Relaxed structures from a DFT study of an interstitial O2 molecule in amorphous Ga2O3

They can include metastable forms and reference structures, such as a clean host or a free molecule. Learned potentials proposed many of the starting structures, and made any amorphous part.

A periodic cell (Ga72O110, net moment 2 μB), relaxed in r2SCAN:
182
Lattice="12.9577 0 0 0 12.9577 0 0 0 12.9577" pbc="T T T"
O 3.516 0.418 0.026
Ga 9.086 2.028 0.079
O 1.588 5.268 0.238
O 11.737 12.273 0.204
O 8.073 7.099 0.308
O 10.403 8.962 0.334
Ga 8.096 11.841 0.373
O 10.568 3.063 0.601
O 0.139 7.736 0.645
O 4.971 10.89 0.606
Ga 3.957 2.052 0.698
O 2.345 2.904 0.72
O 2.94 8.114 0.652
Ga 0.564 11.952 0.653
O 9.225 0.446 0.854
O 8.045 3.356 0.866
Ga 6.26 3.76 0.883
Ga 9.538 4.65 0.934
O 5.812 8.253 0.914
O 11.448 5.464 1.008
Ga 1.432 8.689 1.523
O 1.045 10.414 1.584
O 6.241 5.433 1.669
O 9.227 11.077 1.756
O 6.93 12.334 1.832
Ga 1.697 4.31 1.89
Ga 4.334 8.331 1.91
Ga 10.65 12.487 1.888
O 5.272 2.459 2.011
Ga 12.392 6.659 2.01
Ga 11.491 2.965 2.141
Ga 8.139 6.967 2.143
Ga 10.368 9.578 2.165
O 0.895 12.767 2.264
Ga 5.493 11.251 2.379
O 11.603 1.14 2.478
O 0.331 3.126 2.483
O 9.19 5.45 2.523
O 11.611 10.947 2.605
O 1.009 5.987 2.68
O 9.048 8.441 2.826
O 11.737 8.102 2.949
O 4.452 9.802 3.029
O 4.601 12.773 3.018
O 4.187 6.912 3.06
Ga 0.576 1.364 3.166
O 3.004 4.45 3.194
Ga 5.763 1.256 3.284
O 1.988 8.405 3.309
Ga 0.413 11.14 3.273
Ga 8.147 12.226 3.259
Ga 5.713 5.925 3.367
O 10.534 3.215 3.705
Ga 2.465 6.492 3.72
O 7.178 6.968 3.723
O 9.834 12.764 3.678
O 2.321 1.513 3.929
O 7.413 0.948 3.986
O 7.004 10.983 4.022
O 2.163 11.353 4.09
Ga 2.978 9.707 4.168
Ga 3.197 12.86 4.215
Ga 10.846 1.223 4.328
Ga 3.351 3.053 4.334
Ga 9.486 4.674 4.307
O 12.216 5.266 4.537
Ga 8.798 7.895 4.621
O 7.921 3.761 4.654
Ga 11.857 8.62 4.689
O 12.656 0.766 4.757
O 4.864 2.003 4.777
O 0.279 4.669 4.781
O 5.273 4.911 4.824
O 0.025 10.087 4.821
O 9.768 6.357 5.099
O 10.161 9.252 5.1
Ga 8.197 2.003 5.29
O 2.63 6.641 5.531
Ga 7.308 10.627 5.761
O 4.12 12.602 5.813
O 9.879 1.603 5.876
O 2.863 3.829 5.9
Ga 6.522 4.069 5.925
O 7.724 8.659 5.879
O 3.558 9.559 5.881
Ga 3.961 5.463 6.123
O 12.004 7.64 6.216
Ga 5.469 0.998 6.38
O 12.703 2.887 6.435
Ga 0.361 1.064 6.498
O 6.855 2.311 6.54
O 10.202 4.308 6.55
Ga 11.011 6.035 6.637
Ga 0.465 10.49 6.59
Ga 4.453 11.001 6.654
O 8.81 11.156 6.728
O 6.667 12.549 6.67
O 4.826 7.116 6.778
Ga 10.151 9.885 6.815
O 1.157 12.151 6.832
Ga 6.294 8.174 6.902
O 5.955 10.032 6.887
Ga 3.162 8.104 7.091
O 1.352 8.956 7.105
O 7.316 5.113 7.212
O 2.026 1.517 7.306
Ga 10.957 2.597 7.266
O 12.756 5.598 7.339
O 11.683 10.824 7.328
O 4.837 4.265 7.357
Ga 3.298 2.959 7.508
Ga 0.46 7.328 7.493
O 11.86 0.837 7.654
Ga 0.446 3.964 7.78
O 4.525 1.53 7.938
Ga 7.931 12.305 7.985
Ga 2.438 12.824 8.033
Ga 8.995 4.704 8.067
O 2.231 6.836 8.181
O 9.832 8.915 8.327
O 3.77 11.541 8.267
O 10.168 6.199 8.368
Ga 11.282 12.287 8.426
O 9.484 2.853 8.487
O 2.149 4.088 8.495
Ga 6.12 4.702 8.704
O 6.927 7.969 8.654
O 4.167 8.733 8.812
O 9.537 12.914 8.838
O 12.163 3.245 8.952
O 12.562 7.938 9.072
Ga 8.258 9.12 9.276
O 7.603 10.859 9.311
O 7.122 0.576 9.428
Ga 2.772 5.632 9.502
Ga 10.719 7.573 9.513
Ga 5.449 1.486 9.594
O 7.851 4.899 9.563
O 4.819 5.875 9.618
Ga 3.699 10.301 9.645
Ga 5.393 7.654 9.687
O 1.675 12.704 9.689
Ga 9.37 1.613 9.794
O 1.888 9.953 9.823
O 5.597 3.311 9.906
O 11.918 11.756 10.114
Ga 0.983 8.366 10.239
Ga 12.491 2.479 10.543
Ga 0.718 11.229 10.537
O 4.271 0.501 10.618
Ga 7.598 12.128 10.644
O 9.214 8.328 10.663
O 2.076 6.995 10.841
O 11.014 1.352 10.854
O 2.978 4.395 10.935
O 4.755 10.652 11.091
Ga 2.426 0.565 11.245
O 1.25 2.026 11.219
Ga 8.165 4.295 11.217
O 8.539 2.418 11.282
Ga 4.839 4.434 11.337
O 11.519 6.988 11.274
O 6.01 8.028 11.356
O 0.039 9.508 11.429
Ga 10.954 12.535 11.528
O 12.715 4.025 11.606
O 9.199 12.038 11.577
O 6.656 4.969 12.026
O 9.658 5.016 12.042
O 1.423 12.063 12.046
Ga 1.646 3.712 12.062
Ga 11.527 5.32 12.074
O 6.677 12.607 12.128
Ga 4.835 12.268 12.188
Ga 11.899 8.442 12.387
Ga 8.764 8.618 12.428
Ga 5.771 9.588 12.446
O 4.436 5.967 12.495
Ga 2.721 6.564 12.544
O 7.608 10.065 12.527
O 5.062 3.058 12.584
Ga 6.167 6.67 12.832

A periodic cell (Ga72O110, net moment 2 μB), relaxed in HSE06:
182
Lattice="12.9577 0 0 0 12.9577 0 0 0 12.9577" pbc="T T T"
O 3.528 0.422 0.01
Ga 9.088 2.028 0.085
O 1.613 5.271 0.246
O 11.731 12.27 0.213
O 8.069 7.114 0.311
O 10.403 8.958 0.335
Ga 8.096 11.839 0.368
O 10.562 3.063 0.619
O 2.94 8.11 0.647
O 4.97 10.888 0.591
Ga 3.961 2.054 0.684
O 2.355 2.908 0.717
O 0.138 7.743 0.653
Ga 0.552 11.95 0.666
O 8.041 3.361 0.844
O 9.222 0.446 0.855
Ga 6.257 3.762 0.878
Ga 9.537 4.646 0.932
O 5.803 8.252 0.895
O 11.449 5.472 1.013
Ga 1.44 8.691 1.514
O 1.035 10.409 1.586
O 6.23 5.428 1.662
O 9.231 11.079 1.749
O 6.931 12.316 1.824
Ga 1.703 4.304 1.892
Ga 4.335 8.324 1.901
Ga 10.645 12.486 1.892
O 5.281 2.443 1.988
Ga 12.401 6.66 2.012
Ga 11.497 2.962 2.147
Ga 8.151 6.986 2.14
Ga 10.367 9.582 2.16
O 0.873 12.756 2.28
Ga 5.486 11.25 2.359
O 11.598 1.14 2.487
O 0.338 3.112 2.474
O 9.18 5.456 2.507
O 11.606 10.942 2.61
O 1.01 5.979 2.685
O 9.062 8.444 2.839
O 4.191 6.907 3.047
O 11.742 8.09 2.958
O 4.457 9.797 3.015
O 4.601 12.766 3.01
Ga 0.575 1.359 3.175
O 3.005 4.437 3.195
Ga 8.143 12.231 3.249
Ga 5.758 1.25 3.27
O 2.003 8.402 3.293
Ga 0.409 11.124 3.275
Ga 5.721 5.929 3.358
O 10.537 3.234 3.697
Ga 2.474 6.488 3.712
O 7.181 6.976 3.706
O 9.828 12.768 3.673
O 2.321 1.5 3.924
O 7.415 0.964 3.954
O 7.011 11 4.027
O 2.168 11.344 4.082
Ga 2.987 9.704 4.154
Ga 3.202 12.852 4.21
Ga 10.844 1.221 4.325
Ga 3.345 3.038 4.33
Ga 9.481 4.687 4.284
O 12.272 5.219 4.57
Ga 8.794 7.897 4.632
O 7.929 3.774 4.652
Ga 11.854 8.61 4.695
O 12.652 0.797 4.768
O 4.855 1.985 4.758
O 0.342 4.673 4.809
O 5.294 4.924 4.823
O 0.018 10.081 4.826
O 9.77 6.354 5.095
O 10.166 9.233 5.127
Ga 8.19 2.011 5.265
O 2.65 6.632 5.519
Ga 7.3 10.658 5.766
O 4.129 12.591 5.801
O 9.87 1.62 5.855
O 2.887 3.818 5.895
Ga 6.534 4.079 5.924
O 7.704 8.675 5.865
O 3.542 9.552 5.873
Ga 3.978 5.461 6.115
O 12.021 7.61 6.203
Ga 5.47 0.995 6.369
Ga 0.348 1.073 6.513
O 6.848 2.315 6.505
O 12.696 2.89 6.472
O 10.202 4.315 6.568
Ga 0.45 10.484 6.595
Ga 11.009 6.032 6.652
Ga 4.42 10.993 6.65
O 8.804 11.158 6.744
O 6.692 12.567 6.655
O 4.828 7.13 6.771
Ga 10.14 9.892 6.826
O 1.134 12.146 6.837
Ga 6.282 8.203 6.9
O 5.938 10.056 6.873
Ga 3.155 8.092 7.079
O 1.342 8.955 7.113
O 7.321 5.096 7.227
O 2.02 1.505 7.316
Ga 10.947 2.599 7.25
O 11.672 10.824 7.34
O 4.839 4.275 7.356
O 12.744 5.597 7.377
Ga 3.294 2.957 7.503
Ga 0.453 7.325 7.506
O 11.837 0.831 7.649
Ga 0.432 3.965 7.817
O 4.532 1.544 7.919
Ga 7.925 12.316 7.996
Ga 2.401 12.811 8.045
Ga 8.999 4.701 8.077
O 2.228 6.834 8.174
O 9.829 8.914 8.33
O 3.736 11.532 8.259
O 10.159 6.207 8.375
Ga 11.274 12.287 8.437
O 9.504 2.853 8.492
O 2.153 4.09 8.489
O 6.919 7.995 8.647
Ga 6.119 4.693 8.706
O 4.162 8.732 8.811
O 9.531 12.925 8.861
O 12.177 3.231 8.99
O 12.559 7.937 9.083
Ga 8.259 9.126 9.276
O 7.619 10.865 9.319
O 7.085 0.555 9.417
Ga 2.778 5.635 9.492
Ga 10.715 7.574 9.516
Ga 5.433 1.482 9.581
O 7.852 4.872 9.567
O 4.822 5.879 9.609
Ga 3.691 10.296 9.642
Ga 5.393 7.658 9.68
O 1.662 12.698 9.705
Ga 9.433 1.63 9.808
O 1.885 9.954 9.849
O 5.583 3.307 9.901
O 11.914 11.755 10.123
Ga 0.979 8.369 10.246
O 4.258 0.5 10.608
Ga 12.51 2.48 10.576
Ga 0.712 11.226 10.556
Ga 7.604 12.145 10.639
O 9.216 8.336 10.662
O 2.073 6.998 10.836
O 11.04 1.346 10.876
O 2.976 4.41 10.932
O 4.747 10.649 11.083
O 1.268 2.033 11.23
Ga 8.168 4.289 11.225
Ga 2.424 0.563 11.252
O 8.566 2.414 11.28
Ga 4.839 4.439 11.33
O 11.514 6.984 11.281
O 6.011 8.032 11.346
O 0.028 9.502 11.432
Ga 10.953 12.527 11.538
O 12.722 4.025 11.637
O 9.196 12.048 11.582
O 6.659 4.972 12.019
O 9.662 5.008 12.048
Ga 1.658 3.722 12.069
Ga 11.528 5.32 12.084
O 1.405 12.074 12.059
O 6.674 12.598 12.122
Ga 4.837 12.263 12.173
Ga 11.897 8.434 12.392
Ga 8.765 8.623 12.424
Ga 5.776 9.589 12.435
O 4.444 5.976 12.473
Ga 2.731 6.564 12.531
O 7.61 10.063 12.528
O 5.058 3.075 12.582
Ga 6.17 6.673 12.821

A periodic cell (Ga72O110, charge -1, net moment 1 μB), relaxed in r2SCAN:
182
Lattice="12.9577 0 0 0 12.9577 0 0 0 12.9577" pbc="T T T"
O 3.532 0.408 0.023
Ga 9.095 2.014 0.08
O 11.753 12.244 0.192
O 1.599 5.225 0.254
O 8.06 7.098 0.306
O 10.409 8.95 0.336
Ga 8.111 11.824 0.377
O 10.578 3.037 0.611
O 4.986 10.888 0.611
Ga 3.955 2.046 0.703
O 2.329 2.865 0.742
O 0.089 7.635 0.716
O 2.882 8.083 0.707
Ga 0.569 11.889 0.669
O 8.045 3.352 0.823
O 9.234 0.432 0.861
Ga 6.261 3.749 0.874
Ga 9.565 4.647 0.914
O 5.777 8.241 0.911
O 11.401 5.478 0.952
Ga 1.349 8.598 1.607
O 1.063 10.357 1.611
O 6.213 5.42 1.656
O 9.242 11.056 1.759
O 6.942 12.317 1.833
Ga 1.691 4.288 1.924
Ga 4.302 8.31 1.918
Ga 10.663 12.464 1.883
O 5.294 2.432 1.995
Ga 8.143 6.957 2.142
Ga 11.482 2.906 2.164
Ga 12.313 6.544 2.153
Ga 10.403 9.556 2.172
O 0.945 12.732 2.262
Ga 5.505 11.232 2.389
O 11.645 1.079 2.455
O 0.321 3.108 2.525
O 9.14 5.417 2.501
O 11.636 10.949 2.587
O 1.049 5.968 2.686
O 9.076 8.414 2.822
O 11.79 8.169 2.953
O 4.448 9.787 3.029
O 4.611 12.758 3.016
O 4.162 6.899 3.081
Ga 0.583 1.329 3.161
O 3.032 4.406 3.198
Ga 5.781 1.239 3.276
Ga 0.432 11.126 3.281
Ga 8.159 12.22 3.259
Ga 5.702 5.928 3.356
O 1.967 8.382 3.381
O 10.451 3.06 3.687
O 11.555 5.443 3.711
O 7.137 7.014 3.685
O 9.848 12.735 3.682
Ga 2.443 6.47 3.772
O 7.44 0.959 3.967
O 2.318 1.481 3.954
O 6.997 10.996 4.032
O 2.18 11.334 4.121
Ga 2.989 9.688 4.184
Ga 3.217 12.84 4.226
Ga 10.849 1.193 4.336
Ga 3.348 3.02 4.343
Ga 9.591 4.701 4.29
O 7.988 3.788 4.642
Ga 8.765 7.917 4.625
Ga 11.84 8.644 4.708
O 12.662 0.738 4.758
O 4.87 1.977 4.764
O 5.311 4.914 4.83
O 12.273 5.685 4.791
O 0.007 10.115 4.833
O 10.135 9.289 5.08
O 9.625 6.382 5.202
Ga 8.243 2.027 5.26
O 2.661 6.62 5.578
Ga 7.307 10.667 5.782
O 4.152 12.591 5.818
O 9.891 1.564 5.905
O 2.888 3.815 5.903
Ga 6.605 4.101 5.892
O 7.685 8.701 5.862
O 3.599 9.529 5.887
Ga 4.005 5.445 6.133
O 11.93 7.775 6.318
Ga 5.503 1.01 6.369
O 12.739 2.917 6.369
Ga 0.384 1.094 6.483
O 6.881 2.333 6.503
O 10.232 4.301 6.515
Ga 11.066 6.03 6.553
Ga 0.466 10.506 6.592
O 6.722 12.576 6.648
Ga 4.439 10.992 6.67
O 8.828 11.151 6.75
O 4.848 7.112 6.807
Ga 10.168 9.867 6.818
O 1.169 12.162 6.832
Ga 6.289 8.209 6.919
O 5.964 10.074 6.936
Ga 3.169 8.079 7.096
O 1.371 8.976 7.088
Ga 10.992 2.619 7.231
O 7.336 5.126 7.218
O 2.039 1.523 7.331
O 12.793 5.654 7.347
O 11.688 10.835 7.331
O 4.849 4.264 7.376
Ga 3.323 2.962 7.518
Ga 0.444 7.386 7.523
O 11.898 0.858 7.658
Ga 0.48 4.005 7.706
O 4.554 1.53 7.926
Ga 9.033 4.731 8.049
Ga 7.96 12.319 7.988
Ga 2.425 12.823 8.053
O 2.218 6.887 8.242
O 10.216 6.188 8.348
O 9.833 8.916 8.336
O 3.753 11.535 8.279
Ga 11.307 12.303 8.419
O 9.536 2.881 8.483
O 2.168 4.115 8.472
Ga 6.142 4.692 8.702
O 6.938 7.98 8.661
O 4.186 8.735 8.822
O 9.563 12.933 8.845
O 12.222 3.259 8.904
O 12.564 7.989 9.1
Ga 8.268 9.131 9.288
O 7.628 10.873 9.322
O 7.115 0.565 9.413
Ga 2.768 5.635 9.513
Ga 10.724 7.565 9.501
Ga 5.455 1.479 9.59
O 7.869 4.879 9.553
O 4.83 5.867 9.627
Ga 5.406 7.646 9.691
Ga 3.7 10.292 9.656
O 1.671 12.686 9.709
Ga 9.445 1.64 9.786
O 1.892 9.934 9.848
O 5.612 3.3 9.909
O 11.93 11.734 10.109
Ga 0.988 8.349 10.281
Ga 12.539 2.489 10.494
O 4.277 0.49 10.613
Ga 0.72 11.203 10.564
Ga 7.621 12.153 10.643
O 9.214 8.318 10.667
O 11.071 1.35 10.83
O 2.979 4.375 10.927
O 2.066 6.972 10.879
O 4.759 10.645 11.099
O 1.276 2.017 11.212
Ga 8.16 4.27 11.211
Ga 2.435 0.546 11.26
O 8.564 2.389 11.269
Ga 4.837 4.438 11.328
O 11.524 6.976 11.257
O 6.019 8.024 11.36
O 0.062 9.479 11.495
Ga 10.978 12.531 11.519
O 12.732 4.018 11.582
O 9.219 12.043 11.578
O 6.652 4.964 12.012
O 9.662 4.982 12.01
Ga 11.532 5.307 12.047
Ga 1.657 3.694 12.074
O 1.436 12.039 12.065
O 6.693 12.606 12.131
Ga 4.853 12.261 12.19
Ga 11.916 8.381 12.431
Ga 8.774 8.609 12.432
O 4.427 5.97 12.488
Ga 5.776 9.579 12.454
O 7.614 10.055 12.538
O 5.045 3.064 12.583
Ga 2.706 6.549 12.585
Ga 6.16 6.661 12.835

A periodic cell (Ga72O110, charge -1, net moment 1 μB), relaxed in HSE06:
182
Lattice="12.9577 0 0 0 12.9577 0 0 0 12.9577" pbc="T T T"
O 3.543 0.414 0.008
Ga 9.096 2.016 0.085
O 11.748 12.242 0.199
O 1.621 5.228 0.26
O 8.057 7.112 0.312
O 10.409 8.945 0.337
Ga 8.114 11.821 0.373
O 10.573 3.039 0.629
O 4.985 10.887 0.598
Ga 3.961 2.049 0.69
O 2.341 2.872 0.736
O 0.087 7.643 0.725
O 2.884 8.078 0.701
Ga 0.559 11.89 0.679
O 8.044 3.358 0.804
O 9.231 0.433 0.859
Ga 6.262 3.752 0.871
Ga 9.569 4.645 0.914
O 5.767 8.241 0.895
O 11.401 5.488 0.955
Ga 1.359 8.601 1.597
O 1.05 10.354 1.61
O 6.205 5.415 1.653
O 9.248 11.058 1.752
O 6.944 12.299 1.826
Ga 1.696 4.283 1.924
Ga 4.303 8.304 1.91
Ga 10.659 12.462 1.887
O 5.303 2.418 1.975
Ga 8.157 6.971 2.142
Ga 11.488 2.898 2.169
Ga 12.32 6.546 2.157
Ga 10.403 9.557 2.17
O 0.927 12.722 2.275
Ga 5.498 11.232 2.372
O 11.643 1.076 2.461
O 0.327 3.093 2.511
O 9.136 5.42 2.491
O 11.63 10.945 2.595
O 1.051 5.96 2.691
O 9.088 8.416 2.837
O 11.79 8.163 2.963
O 4.455 9.782 3.018
O 4.614 12.752 3.014
O 4.166 6.892 3.069
Ga 0.581 1.323 3.169
O 3.028 4.394 3.201
Ga 5.774 1.237 3.269
Ga 5.71 5.932 3.35
Ga 0.43 11.112 3.281
Ga 8.154 12.227 3.252
O 1.983 8.381 3.365
O 10.456 3.066 3.684
O 11.563 5.441 3.715
O 7.143 7.017 3.673
O 9.841 12.743 3.675
Ga 2.451 6.465 3.763
O 7.438 0.972 3.943
O 2.318 1.468 3.95
O 7.006 11.012 4.038
O 2.186 11.326 4.11
Ga 2.999 9.685 4.172
Ga 3.221 12.833 4.223
Ga 10.846 1.196 4.333
Ga 3.338 3.007 4.343
Ga 9.592 4.708 4.274
O 8 3.797 4.642
Ga 8.764 7.917 4.637
Ga 11.836 8.643 4.714
O 12.657 0.767 4.767
O 4.859 1.963 4.751
O 5.331 4.928 4.832
O 12.274 5.638 4.781
O 0.004 10.113 4.838
O 10.136 9.277 5.106
Ga 8.238 2.033 5.24
O 9.63 6.379 5.198
O 2.678 6.612 5.564
Ga 7.303 10.684 5.784
O 4.157 12.583 5.81
O 9.883 1.577 5.89
O 2.905 3.808 5.901
Ga 6.619 4.111 5.889
O 7.669 8.711 5.852
O 3.583 9.528 5.883
Ga 4.018 5.444 6.128
O 11.946 7.75 6.304
Ga 5.503 1.009 6.362
O 12.735 2.919 6.4
Ga 0.374 1.1 6.496
O 6.873 2.338 6.47
O 10.231 4.306 6.531
Ga 11.066 6.026 6.562
Ga 0.454 10.499 6.598
O 6.734 12.59 6.644
Ga 4.415 10.989 6.668
O 4.849 7.126 6.799
Ga 10.158 9.876 6.83
O 8.819 11.152 6.763
O 1.149 12.157 6.839
Ga 6.279 8.232 6.92
O 5.951 10.091 6.921
Ga 3.164 8.071 7.087
O 1.363 8.974 7.097
Ga 10.984 2.619 7.221
O 7.341 5.108 7.232
O 2.037 1.512 7.336
O 11.679 10.836 7.342
O 4.845 4.275 7.38
O 12.787 5.65 7.361
Ga 3.32 2.963 7.516
Ga 0.441 7.381 7.528
O 11.881 0.854 7.655
Ga 0.469 4.006 7.736
O 4.56 1.544 7.913
Ga 7.953 12.326 7.997
Ga 9.038 4.727 8.059
Ga 2.395 12.812 8.062
O 2.22 6.88 8.23
O 9.832 8.914 8.34
O 3.725 11.527 8.274
O 10.212 6.192 8.353
Ga 11.301 12.305 8.429
O 9.554 2.88 8.489
O 2.17 4.114 8.47
Ga 6.141 4.683 8.704
O 6.931 8.003 8.657
O 4.181 8.733 8.823
O 12.235 3.247 8.933
O 9.558 12.942 8.86
O 12.565 7.978 9.108
Ga 8.27 9.134 9.29
O 7.642 10.877 9.329
O 7.092 0.551 9.41
Ga 2.776 5.638 9.505
Ga 10.723 7.564 9.502
Ga 5.444 1.477 9.581
O 7.871 4.856 9.557
O 4.835 5.872 9.621
Ga 5.407 7.65 9.688
Ga 3.693 10.287 9.654
O 1.664 12.681 9.723
Ga 9.485 1.651 9.796
O 5.601 3.298 9.907
O 1.89 9.935 9.872
O 11.93 11.739 10.117
Ga 0.983 8.352 10.286
Ga 12.552 2.49 10.52
O 4.269 0.491 10.606
Ga 0.717 11.203 10.58
Ga 7.627 12.164 10.641
O 9.216 8.325 10.667
O 11.089 1.345 10.846
O 2.979 4.39 10.926
O 2.066 6.977 10.873
O 4.751 10.643 11.094
O 1.289 2.024 11.22
Ga 8.165 4.267 11.219
Ga 2.434 0.546 11.265
O 8.587 2.389 11.269
Ga 4.84 4.444 11.324
O 11.521 6.974 11.263
O 6.021 8.028 11.353
O 0.05 9.473 11.495
Ga 10.977 12.527 11.527
O 12.736 4.018 11.606
O 9.218 12.051 11.581
O 6.656 4.969 12.006
O 9.668 4.976 12.016
Ga 1.667 3.703 12.078
Ga 11.534 5.308 12.056
O 1.42 12.051 12.076
O 6.691 12.596 12.125
Ga 4.854 12.257 12.176
Ga 11.914 8.375 12.436
Ga 8.776 8.612 12.429
Ga 5.781 9.581 12.446
O 4.435 5.979 12.47
O 7.617 10.053 12.538
O 5.044 3.08 12.583
Ga 2.716 6.549 12.571
Ga 6.164 6.664 12.828

A periodic cell (Ga72O110, charge -2), relaxed in r2SCAN:
182
Lattice="12.9577 0 0 0 12.9577 0 0 0 12.9577" pbc="T T T"
O 3.518 0.423 0.007
Ga 9.073 2.016 0.061
O 11.732 12.277 0.182
O 1.598 5.221 0.257
O 8.021 7.132 0.304
O 10.389 9.012 0.348
Ga 8.094 11.84 0.392
O 10.556 3.018 0.6
O 4.966 10.916 0.612
Ga 3.942 2.058 0.694
O 2.318 2.869 0.728
O 0.07 7.562 0.689
O 2.821 8.093 0.744
Ga 0.536 11.876 0.686
O 8.019 3.341 0.82
O 9.206 0.444 0.86
Ga 6.241 3.758 0.87
Ga 9.539 4.621 0.933
O 5.721 8.26 0.912
O 11.412 5.392 1.001
O 1.024 10.332 1.622
O 6.181 5.424 1.651
Ga 1.254 8.557 1.656
O 9.222 11.086 1.796
O 6.918 12.339 1.845
Ga 1.69 4.31 1.928
Ga 4.251 8.326 1.931
Ga 10.652 12.517 1.885
O 5.281 2.429 1.984
Ga 11.514 2.971 2.135
Ga 8.128 6.972 2.131
Ga 12.241 6.54 2.213
Ga 10.422 9.587 2.213
O 0.944 12.715 2.272
O 11.655 1.127 2.435
Ga 5.487 11.243 2.391
O 0.348 3.114 2.514
O 9.091 5.423 2.489
O 11.619 11.03 2.596
O 1.038 5.987 2.694
O 11.845 8.306 2.841
O 9.082 8.411 2.8
O 4.428 9.805 3.038
O 4.586 12.762 3.016
Ga 0.581 1.326 3.144
O 4.133 6.905 3.088
O 3.041 4.403 3.193
Ga 5.771 1.234 3.265
Ga 5.681 5.95 3.346
Ga 0.401 11.087 3.299
Ga 8.162 12.238 3.262
O 1.962 8.384 3.405
O 7.091 7.069 3.646
O 10.498 3.13 3.663
O 11.493 5.651 3.741
O 9.837 12.819 3.675
Ga 2.416 6.482 3.796
O 7.436 0.99 3.955
O 2.31 1.478 3.959
O 7.007 11.019 4.048
Ga 2.971 9.696 4.2
O 2.151 11.336 4.154
Ga 3.205 12.839 4.243
Ga 10.863 1.27 4.314
Ga 3.346 3.014 4.337
Ga 9.69 4.794 4.288
O 8.072 3.833 4.633
Ga 8.73 7.947 4.606
Ga 11.836 8.438 4.713
O 12.659 0.788 4.759
O 4.866 1.973 4.754
O 5.34 4.938 4.838
O 12.074 6.438 4.827
O 12.951 10.007 4.813
O 10.141 9.248 5.025
Ga 8.265 2.062 5.233
O 9.466 6.409 5.298
O 2.677 6.62 5.598
Ga 6.69 4.16 5.847
O 7.637 8.713 5.84
Ga 7.347 10.664 5.79
O 4.181 12.593 5.814
O 9.917 1.63 5.893
O 2.901 3.819 5.894
O 3.609 9.523 5.892
Ga 4.025 5.448 6.14
Ga 5.538 1.034 6.362
O 12.761 2.974 6.366
Ga 0.386 1.146 6.479
O 6.892 2.385 6.463
O 10.287 4.386 6.534
Ga 0.439 10.511 6.541
Ga 11.025 6.184 6.562
O 11.757 8.078 6.615
O 6.793 12.619 6.634
Ga 4.433 10.995 6.671
O 4.843 7.126 6.835
Ga 10.285 9.737 6.812
O 8.875 11.067 6.776
O 1.155 12.173 6.802
Ga 6.266 8.247 6.934
O 5.976 10.12 6.956
Ga 3.141 8.07 7.098
O 1.372 9.008 7.104
Ga 11.007 2.69 7.227
O 7.333 5.152 7.231
O 2.048 1.529 7.337
O 12.774 5.776 7.309
O 11.697 10.88 7.309
O 4.81 4.295 7.419
Ga 3.313 2.982 7.522
Ga 0.378 7.5 7.621
O 11.918 0.914 7.678
Ga 0.455 4.119 7.674
O 4.579 1.559 7.911
Ga 8.012 12.287 7.968
Ga 2.391 12.815 8.044
Ga 9.045 4.778 8.052
O 2.187 6.931 8.286
O 3.729 11.541 8.275
O 2.142 4.159 8.449
O 10.199 6.238 8.392
O 9.839 8.973 8.418
Ga 11.316 12.333 8.391
O 9.528 2.917 8.464
Ga 6.136 4.706 8.701
O 6.931 8.017 8.671
O 4.18 8.757 8.828
O 9.575 12.955 8.822
O 12.208 3.351 8.886
O 12.556 8.022 9.233
Ga 8.252 9.174 9.309
O 7.605 10.913 9.338
O 7.14 0.618 9.412
Ga 2.759 5.659 9.516
Ga 5.459 1.502 9.582
O 7.865 4.904 9.556
O 4.826 5.888 9.646
Ga 10.69 7.604 9.562
Ga 5.398 7.668 9.696
Ga 3.686 10.309 9.66
O 1.662 12.687 9.712
Ga 9.41 1.665 9.753
O 5.615 3.321 9.916
O 1.886 9.95 9.899
O 11.921 11.755 10.098
Ga 0.997 8.377 10.379
Ga 12.521 2.532 10.458
O 4.271 0.514 10.601
Ga 0.7 11.222 10.583
Ga 7.613 12.21 10.642
O 9.163 8.343 10.704
O 11.058 1.383 10.792
O 2.97 4.38 10.911
O 2.07 6.987 10.916
O 4.748 10.67 11.101
O 1.259 2.04 11.179
Ga 8.149 4.297 11.214
Ga 2.417 0.565 11.256
O 8.554 2.414 11.255
Ga 4.825 4.462 11.325
O 11.457 6.991 11.319
O 5.994 8.05 11.369
Ga 10.971 12.566 11.501
O 12.719 4.04 11.579
O 0.058 9.516 11.572
O 9.209 12.076 11.572
O 6.637 4.986 12.015
O 9.642 4.997 12.04
Ga 1.648 3.704 12.066
Ga 11.518 5.314 12.088
O 1.404 12.074 12.08
O 6.681 12.638 12.136
Ga 4.844 12.284 12.181
O 4.406 5.983 12.498
Ga 11.892 8.399 12.473
Ga 8.756 8.648 12.465
Ga 5.751 9.599 12.465
O 5.029 3.08 12.575
Ga 2.688 6.568 12.622
O 7.588 10.086 12.569
Ga 6.133 6.682 12.841
